Relaxed structures: ZrSnTe4

A uniaxial stress strained ZrSnTe4 along [010]. Positive strain is tensile. Indices refer to the conventional cell of the ordered crystal (Cmc21). The atoms and the rest of the lattice relaxed, so that the only stress is the imposed one.

ZrSnTe4 (Cmc21), relaxed in HSE06+D3 (VASP):
{"group": "Cmc2_1", "cell": {"a": 4.057, "b": 16.626, "c": 11.361}, "sites": [["Sn", "4a", 0, 0.2735, 0.8081], ["Te", "4a", 0, 0.1132, 0.2633], ["Te", "4a", 0, 0.227, 0.5655], ["Te", "4a", 0, 0.4006, 0.3183], ["Te", "4a", 0, 0.4791, 0.5278], ["Zr", "4a", 0, 0.1497, 0.9984]]}

ZrSnTe4 (Cmc21), +0.75% uniaxial strain along [010], relaxed in HSE06+D3 (VASP):
{"group": "Cmc2_1", "cell": {"a": 4.054, "b": 16.746, "c": 11.348}, "sites": [["Sn", "4a", 0, 0.2735, 0.8082], ["Te", "4a", 0, 0.1138, 0.2637], ["Te", "4a", 0, 0.2274, 0.5655], ["Te", "4a", 0, 0.3999, 0.3179], ["Te", "4a", 0, 0.4778, 0.5277], ["Zr", "4a", 0, 0.1502, 0.9983]]}

ZrSnTe4 (Cmc21), +0.75% uniaxial strain along [010], relaxed in rev-vdW-DF2 (VASP):
{"group": "Cmc2_1", "cell": {"a": 4.066, "b": 16.385, "c": 11.442}, "sites": [["Sn", "4a", 0, 0.2754, 0.8102], ["Te", "4a", 0, 0.1074, 0.2624], ["Te", "4a", 0, 0.2251, 0.5663], ["Te", "4a", 0, 0.4003, 0.3161], ["Te", "4a", 0, 0.4841, 0.527], ["Zr", "4a", 0, 0.1484, 0.9994]]}

ZrSnTe4 (Cmc21), +0.75% uniaxial strain along [010], relaxed in r2SCAN+D3(BJ) (VASP):
{"group": "Cmc2_1", "cell": {"a": 4.074, "b": 16.529, "c": 11.432}, "sites": [["Sn", "4a", 0, 0.275, 0.8088], ["Te", "4a", 0, 0.1107, 0.2632], ["Te", "4a", 0, 0.2259, 0.5676], ["Te", "4a", 0, 0.3999, 0.3173], ["Te", "4a", 0, 0.4812, 0.5257], ["Zr", "4a", 0, 0.1498, 0.9987]]}

ZrSnTe4 (Cmc21), +1.5% uniaxial strain along [010], relaxed in HSE06+D3 (VASP):
{"group": "Cmc2_1", "cell": {"a": 4.052, "b": 16.871, "c": 11.338}, "sites": [["Sn", "4a", 0, 0.2735, 0.8084], ["Te", "4a", 0, 0.1144, 0.2641], ["Te", "4a", 0, 0.2278, 0.5655], ["Te", "4a", 0, 0.3991, 0.3176], ["Te", "4a", 0, 0.4765, 0.5275], ["Zr", "4a", 0, 0.1506, 0.9982]]}

ZrSnTe4 (Cmc21), +1.5% uniaxial strain along [010], relaxed in rev-vdW-DF2 (VASP):
{"group": "Cmc2_1", "cell": {"a": 4.062, "b": 16.507, "c": 11.425}, "sites": [["Sn", "4a", 0, 0.2754, 0.8105], ["Te", "4a", 0, 0.108, 0.2629], ["Te", "4a", 0, 0.2256, 0.5663], ["Te", "4a", 0, 0.3997, 0.3156], ["Te", "4a", 0, 0.4829, 0.5269], ["Zr", "4a", 0, 0.1487, 0.9992]]}

ZrSnTe4 (Cmc21), +1.5% uniaxial strain along [010], relaxed in r2SCAN+D3(BJ) (VASP):
{"group": "Cmc2_1", "cell": {"a": 4.07, "b": 16.652, "c": 11.417}, "sites": [["Sn", "4a", 0, 0.275, 0.809], ["Te", "4a", 0, 0.1113, 0.2637], ["Te", "4a", 0, 0.2265, 0.5676], ["Te", "4a", 0, 0.3994, 0.3169], ["Te", "4a", 0, 0.4801, 0.5256], ["Zr", "4a", 0, 0.1501, 0.9986]]}

ZrSnTe4 (Cmc21), +2.25% uniaxial strain along [010], relaxed in HSE06+D3 (VASP):
{"group": "Cmc2_1", "cell": {"a": 4.049, "b": 16.995, "c": 11.33}, "sites": [["Sn", "4a", 0, 0.2734, 0.8086], ["Te", "4a", 0, 0.1151, 0.2644], ["Te", "4a", 0, 0.2283, 0.5655], ["Te", "4a", 0, 0.3984, 0.3173], ["Te", "4a", 0, 0.4752, 0.5275], ["Zr", "4a", 0, 0.151, 0.9981]]}

ZrSnTe4 (Cmc21), +2.25% uniaxial strain along [010], relaxed in rev-vdW-DF2 (VASP):
{"group": "Cmc2_1", "cell": {"a": 4.058, "b": 16.629, "c": 11.41}, "sites": [["Sn", "4a", 0, 0.2754, 0.8107], ["Te", "4a", 0, 0.1085, 0.2635], ["Te", "4a", 0, 0.2262, 0.5663], ["Te", "4a", 0, 0.3992, 0.3152], ["Te", "4a", 0, 0.4817, 0.5268], ["Zr", "4a", 0, 0.149, 0.9991]]}

ZrSnTe4 (Cmc21), +2.25% uniaxial strain along [010], relaxed in r2SCAN+D3(BJ) (VASP):
{"group": "Cmc2_1", "cell": {"a": 4.067, "b": 16.775, "c": 11.403}, "sites": [["Sn", "4a", 0, 0.275, 0.8092], ["Te", "4a", 0, 0.1119, 0.2642], ["Te", "4a", 0, 0.2271, 0.5675], ["Te", "4a", 0, 0.3989, 0.3165], ["Te", "4a", 0, 0.4789, 0.5255], ["Zr", "4a", 0, 0.1504, 0.9984]]}

ZrSnTe4 (Cmc21), +2.25% uniaxial strain along [010], other dimensions held, relaxed in HSE06+D3 (VASP):
{"group": "Cmc2_1", "cell": {"a": 4.056, "b": 16.995, "c": 11.36}, "sites": [["Sn", "4a", 0, 0.2732, 0.8081], ["Te", "4a", 0, 0.1154, 0.2639], ["Te", "4a", 0, 0.2282, 0.5655], ["Te", "4a", 0, 0.3984, 0.318], ["Te", "4a", 0, 0.4748, 0.5278], ["Zr", "4a", 0, 0.1512, 0.9982]]}

ZrSnTe4 (Cmc21), +2.25% uniaxial strain along [010], other dimensions held, relaxed in rev-vdW-DF2 (VASP):
{"group": "Cmc2_1", "cell": {"a": 4.07, "b": 16.629, "c": 11.458}, "sites": [["Sn", "4a", 0, 0.2751, 0.81], ["Te", "4a", 0, 0.109, 0.2628], ["Te", "4a", 0, 0.2262, 0.5661], ["Te", "4a", 0, 0.3994, 0.3162], ["Te", "4a", 0, 0.4813, 0.5273], ["Zr", "4a", 0, 0.1492, 0.9991]]}

ZrSnTe4 (Cmc21), +2.25% uniaxial strain along [010], other dimensions held, relaxed in r2SCAN+D3(BJ) (VASP):
{"group": "Cmc2_1", "cell": {"a": 4.078, "b": 16.775, "c": 11.448}, "sites": [["Sn", "4a", 0, 0.2749, 0.8086], ["Te", "4a", 0, 0.1122, 0.2636], ["Te", "4a", 0, 0.227, 0.5675], ["Te", "4a", 0, 0.3988, 0.3174], ["Te", "4a", 0, 0.4785, 0.5258], ["Zr", "4a", 0, 0.1507, 0.9985]]}
